Relaxed surfaces of Sn3Ag3Ni16As7 (R3m)

Miller indices refer to the conventional cell with roughly a = 8.1 Å, c = 19.9 Å. A slab's termination, or an adsorbate's site, needn't be the most stable one. Unless it was free, the lattice is the bulk crystal's, which may come from another functional.

A (0001) slab (6 Ag, 14 As, 32 Ni and 6 Sn atoms), relaxed in RPBE with the first 29 atoms held:
58
Lattice="8.3764 0 0 -4.1882 7.2542 0 0 0 26.8182" pbc="T T F"
Sn 4.188 0.351 5.772
Sn 2.398 3.451 5.772
Sn 5.978 3.451 5.772
Ni 1.478 0.853 6.301
Ni 6.899 0.853 6.301
Ni 4.188 5.548 6.301
Ni 0 4.836 6.425
As 0 2.351 7.394
As -2.152 6.079 7.394
As 2.152 6.079 7.394
Ni 0 0 8.32
Ni -1.36 4.051 8.421
Ni 1.36 4.051 8.421
Ni 0 6.407 8.421
Ag 2.697 1.557 8.569
Ag 5.679 1.557 8.569
Ag 4.188 4.139 8.569
Ni 0 2.288 9.936
Ni -2.207 6.11 9.936
Ni 2.207 6.11 9.936
As 4.188 0.065 10.589
As 2.151 3.594 10.589
As 6.226 3.594 10.589
As 0 0 10.683
Ni 0 4.836 10.667
Ni 4.188 2.418 10.753
Ni 1.963 1.133 11.53
Ni 6.414 1.133 11.53
Ni 4.188 4.988 11.53
Sn 0 2.852 12.767
Sn -1.719 5.828 12.767
Sn 1.719 5.828 12.767
Ni 4.188 0.885 12.925
Ni 2.861 3.185 12.925
Ni 5.516 3.185 12.925
Ni 0 0 13.15
As 2.184 1.261 14.29
As 6.192 1.261 14.29
As 4.188 4.732 14.29
Ni 4.188 2.418 15.221
Ag -1.513 3.963 15.228
Ag 1.513 3.963 15.228
Ag 0 6.583 15.228
Ni 0 1.579 15.333
Ni -2.821 6.465 15.333
Ni 2.821 6.465 15.333
Ni 2.179 1.258 16.767
Ni 6.197 1.258 16.767
Ni 4.188 4.738 16.767
Ni 0 0 17.437
Ni 0 4.836 17.354
As 0 2.437 17.607
As 4.188 2.418 17.641
As -2.078 6.036 17.607
As 2.078 6.036 17.607
Ni 4.188 0.056 17.819
Ni 2.143 3.599 17.819
Ni 6.234 3.599 17.819

A (0001) slab with H added as an adsorbate (6 Ag, 14 As, 1 H, 32 Ni and 6 Sn atoms), relaxed in RPBE with the first 29 atoms held:
59
Lattice="8.3764 0 0 -4.1882 7.2542 0 0 0 26.8182" pbc="T T F"
Ni 4.188 0.059 6.502
Ni 2.145 3.597 6.502
Ni 6.231 3.597 6.502
As 0 2.434 6.731
As 4.188 2.418 6.691
As -2.08 6.037 6.731
As 2.08 6.037 6.731
Ni 0 0 6.902
Ni 0 4.836 6.958
Ni 2.181 1.259 7.576
Ni 6.195 1.259 7.576
Ni 4.188 4.736 7.576
Ni 0 1.571 9.01
Ni -2.828 6.469 9.01
Ni 2.828 6.469 9.01
Ni 4.188 2.418 9.11
Ag -1.516 3.961 9.079
Ag 1.516 3.961 9.079
Ag 0 6.587 9.079
As 2.186 1.262 10.069
As 6.19 1.262 10.069
As 4.188 4.73 10.069
Ni 0 0 11.226
Ni 4.188 0.87 11.38
Ni 2.848 3.192 11.38
Ni 5.529 3.192 11.38
Sn 0 2.882 11.53
Sn -1.692 5.813 11.53
Sn 1.692 5.813 11.53
Ni 1.969 1.137 12.809
Ni 6.407 1.137 12.809
Ni 4.188 4.98 12.808
As 0 0 13.605
Ni 4.188 2.417 13.565
Ni 0 4.836 13.615
As 4.188 0.081 13.728
As 2.165 3.586 13.728
As 6.211 3.586 13.728
Ni 0 2.298 14.381
Ni -2.197 6.105 14.38
Ni 2.197 6.105 14.38
Ag 2.699 1.558 15.837
Ag 5.677 1.558 15.837
Ag 4.188 4.138 15.836
Ni -1.362 4.049 15.885
Ni 1.362 4.049 15.885
Ni 0 6.409 15.886
Ni 4.188 7.253 15.907
As 0 2.357 16.894
As -2.146 6.074 16.894
As 2.146 6.074 16.894
Ni 0 4.837 17.873
Ni 1.341 0.773 18.073
Ni 7.035 0.773 18.073
Ni 4.188 5.704 18.073
Sn 4.188 0.387 18.53
Sn 2.429 3.434 18.528
Sn 5.947 3.434 18.528
H 0 0 18.875

A (0001) slab with H added as an adsorbate (6 Ag, 14 As, 1 H, 32 Ni and 6 Sn atoms), relaxed in RPBE with the first 29 atoms held:
59
Lattice="8.3764 0 0 -4.1882 7.2542 0 0 0 26.8182" pbc="T T F"
Ni 4.188 0.059 6.502
Ni 2.145 3.597 6.502
Ni 6.231 3.597 6.502
As 0 2.434 6.731
As 4.188 2.418 6.691
As -2.08 6.037 6.731
As 2.08 6.037 6.731
Ni 0 0 6.902
Ni 0 4.836 6.958
Ni 2.181 1.259 7.576
Ni 6.195 1.259 7.576
Ni 4.188 4.736 7.576
Ni 0 1.571 9.01
Ni -2.828 6.469 9.01
Ni 2.828 6.469 9.01
Ni 4.188 2.418 9.11
Ag -1.516 3.961 9.079
Ag 1.516 3.961 9.079
Ag 0 6.587 9.079
As 2.186 1.262 10.069
As 6.19 1.262 10.069
As 4.188 4.73 10.069
Ni 0 0 11.226
Ni 4.188 0.87 11.38
Ni 2.848 3.192 11.38
Ni 5.529 3.192 11.38
Sn 0 2.882 11.53
Sn -1.692 5.813 11.53
Sn 1.692 5.813 11.53
Ni 1.936 1.119 12.775
Ni 6.44 1.119 12.775
Ni 4.188 5.012 12.785
Ni 4.188 2.408 13.479
Ni 0 4.837 13.636
As 4.188 0.059 13.747
As 2.155 3.593 13.733
As 6.221 3.593 13.733
As 4.188 7.252 13.689
Ni 0 2.297 14.403
Ni -2.195 6.111 14.407
Ni 2.195 6.111 14.407
Ag 2.694 1.553 15.687
Ag 5.682 1.553 15.687
Ag 4.188 4.121 15.693
Ni -1.347 4.052 15.918
Ni 1.347 4.052 15.918
Ni 0 6.388 15.943
Ni 0 0.002 16.077
As 0 2.327 16.947
As -2.177 6.078 16.93
As 2.177 6.078 16.93
Ni 1.625 0.907 18.02
Ni 6.751 0.907 18.02
Ni 0 4.75 17.979
Ni 4.188 5.39 18.025
Sn 2.368 3.457 18.57
Sn 6.008 3.457 18.57
Sn 4.188 0.224 18.67
H 0 5.304 19.402

A (0001) slab with Cl added as an adsorbate (6 Ag, 14 As, 1 Cl, 32 Ni and 6 Sn atoms), relaxed in RPBE with the first 29 atoms held:
59
Lattice="8.3764 0 0 -4.1882 7.2542 0 0 0 26.8182" pbc="T T F"
Ni 4.188 0.059 6.502
Ni 2.145 3.597 6.502
Ni 6.231 3.597 6.502
As 0 2.434 6.731
As 4.188 2.418 6.691
As -2.08 6.037 6.731
As 2.08 6.037 6.731
Ni 0 0 6.902
Ni 0 4.836 6.958
Ni 2.181 1.259 7.576
Ni 6.195 1.259 7.576
Ni 4.188 4.736 7.576
Ni 0 1.571 9.01
Ni -2.828 6.469 9.01
Ni 2.828 6.469 9.01
Ni 4.188 2.418 9.11
Ag -1.516 3.961 9.079
Ag 1.516 3.961 9.079
Ag 0 6.587 9.079
As 2.186 1.262 10.069
As 6.19 1.262 10.069
As 4.188 4.73 10.069
Ni 0 0 11.226
Ni 4.188 0.87 11.38
Ni 2.848 3.192 11.38
Ni 5.529 3.192 11.38
Sn 0 2.882 11.53
Sn -1.692 5.813 11.53
Sn 1.692 5.813 11.53
Ni 1.966 1.135 12.812
Ni 6.41 1.135 12.812
Ni 4.188 4.983 12.812
As 0 -0.001 13.645
Ni 4.188 2.417 13.579
Ni 0 4.836 13.589
As 4.188 0.08 13.721
As 2.165 3.587 13.72
As 6.212 3.587 13.72
Ni 0 2.296 14.361
Ni -2.199 6.107 14.361
Ni 2.199 6.107 14.361
Ag 2.699 1.557 15.841
Ag 5.678 1.557 15.841
Ag 4.188 4.137 15.84
Ni -1.355 4.054 15.858
Ni 1.355 4.054 15.858
Ni 0 6.399 15.862
Ni 0 0 15.985
As 0 2.338 16.867
As -2.164 6.083 16.867
As 2.164 6.083 16.867
Ni 0 4.83 17.861
Ni 1.465 0.843 18.136
Ni 6.912 0.843 18.136
Ni 4.188 5.564 18.136
Sn 4.188 0.322 18.542
Sn 2.383 3.457 18.534
Sn 5.993 3.457 18.534
Cl 0 0.003 19.837

A (0001) slab with Cl added as an adsorbate (6 Ag, 14 As, 1 Cl, 32 Ni and 6 Sn atoms), relaxed in RPBE with the first 29 atoms held:
59
Lattice="8.3764 0 0 -4.1882 7.2542 0 0 0 26.8182" pbc="T T F"
Ni 4.188 0.059 6.502
Ni 2.145 3.597 6.502
Ni 6.231 3.597 6.502
As 0 2.434 6.731
As 4.188 2.418 6.691
As -2.08 6.037 6.731
As 2.08 6.037 6.731
Ni 0 0 6.902
Ni 0 4.836 6.958
Ni 2.181 1.259 7.576
Ni 6.195 1.259 7.576
Ni 4.188 4.736 7.576
Ni 0 1.571 9.01
Ni -2.828 6.469 9.01
Ni 2.828 6.469 9.01
Ni 4.188 2.418 9.11
Ag -1.516 3.961 9.079
Ag 1.516 3.961 9.079
Ag 0 6.587 9.079
As 2.186 1.262 10.069
As 6.19 1.262 10.069
As 4.188 4.73 10.069
Ni 0 0 11.226
Ni 4.188 0.87 11.38
Ni 2.848 3.192 11.38
Ni 5.529 3.192 11.38
Sn 0 2.882 11.53
Sn -1.692 5.813 11.53
Sn 1.692 5.813 11.53
Ni 1.962 1.133 12.816
Ni 6.446 1.116 12.757
Ni 4.189 5.024 12.757
Ni 4.221 2.437 13.484
As 0.018 0.01 13.669
As 4.152 0.08 13.738
As 2.145 3.556 13.738
Ni 0.002 4.837 13.656
As 6.26 3.614 13.757
Ni -0.011 2.295 14.44
Ni -2.206 6.097 14.44
Ni 2.196 6.104 14.379
Ag 5.791 1.522 15.6
Ag 4.213 4.254 15.6
Ag 2.881 1.663 15.82
Ni 1.371 4.066 15.931
Ni 0.019 6.408 15.931
Ni -1.297 4.088 16.027
Ni 0.004 0.002 16.056
As 0.069 2.313 16.927
As 2.167 6.087 16.945
As -2.151 6.158 16.927
Ni 1.639 0.946 18.047
Ni 6.816 0.928 17.987
Ni 4.211 5.439 17.987
Ni 0.256 4.984 18.05
Sn 5.789 3.342 18.353
Sn 4.21 0.39 18.641
Sn 2.442 3.451 18.641
Cl -0.707 4.428 20.017

A (0001) slab (6 Ag, 14 As, 32 Ni and 6 Sn atoms), relaxed in RPBE with the first 29 atoms held:
58
Lattice="8.3764 0 0 -4.1882 7.2542 0 0 0 26.8182" pbc="T T F"
Ni 4.188 0.059 6.502
Ni 2.145 3.597 6.502
Ni 6.231 3.597 6.502
As 0 2.434 6.731
As 4.188 2.418 6.691
As -2.08 6.037 6.731
As 2.08 6.037 6.731
Ni 0 0 6.902
Ni 0 4.836 6.958
Ni 2.181 1.259 7.576
Ni 6.195 1.259 7.576
Ni 4.188 4.736 7.576
Ni 0 1.571 9.01
Ni -2.828 6.469 9.01
Ni 2.828 6.469 9.01
Ni 4.188 2.418 9.11
Ag -1.516 3.961 9.079
Ag 1.516 3.961 9.079
Ag 0 6.587 9.079
As 2.186 1.262 10.069
As 6.19 1.262 10.069
As 4.188 4.73 10.069
Ni 0 0 11.226
Ni 4.188 0.87 11.38
Ni 2.848 3.192 11.38
Ni 5.529 3.192 11.38
Sn 0 2.882 11.53
Sn -1.692 5.813 11.53
Sn 1.692 5.813 11.53
Ni 1.948 1.125 12.789
Ni 6.429 1.125 12.789
Ni 4.188 5.005 12.79
Ni 4.188 2.417 13.501
Ni 0 4.836 13.63
As 0 0 13.666
As 4.188 0.069 13.73
As 2.155 3.592 13.729
As 6.222 3.592 13.729
Ni 0 2.297 14.408
Ni -2.198 6.107 14.409
Ni 2.198 6.107 14.409
Ag 2.698 1.559 15.718
Ag 5.678 1.559 15.718
Ag 4.188 4.138 15.718
Ni -1.362 4.051 15.907
Ni 1.362 4.051 15.907
Ni 0 6.409 15.91
Ni 0 0.001 16.033
As 0 2.351 16.935
As -2.154 6.081 16.935
As 2.154 6.081 16.935
Ni 0 4.835 17.906
Ni 1.527 0.883 18.014
Ni 6.85 0.883 18.014
Ni 4.188 5.489 18.013
Sn 4.188 0.353 18.565
Sn 2.396 3.453 18.565
Sn 5.981 3.453 18.565
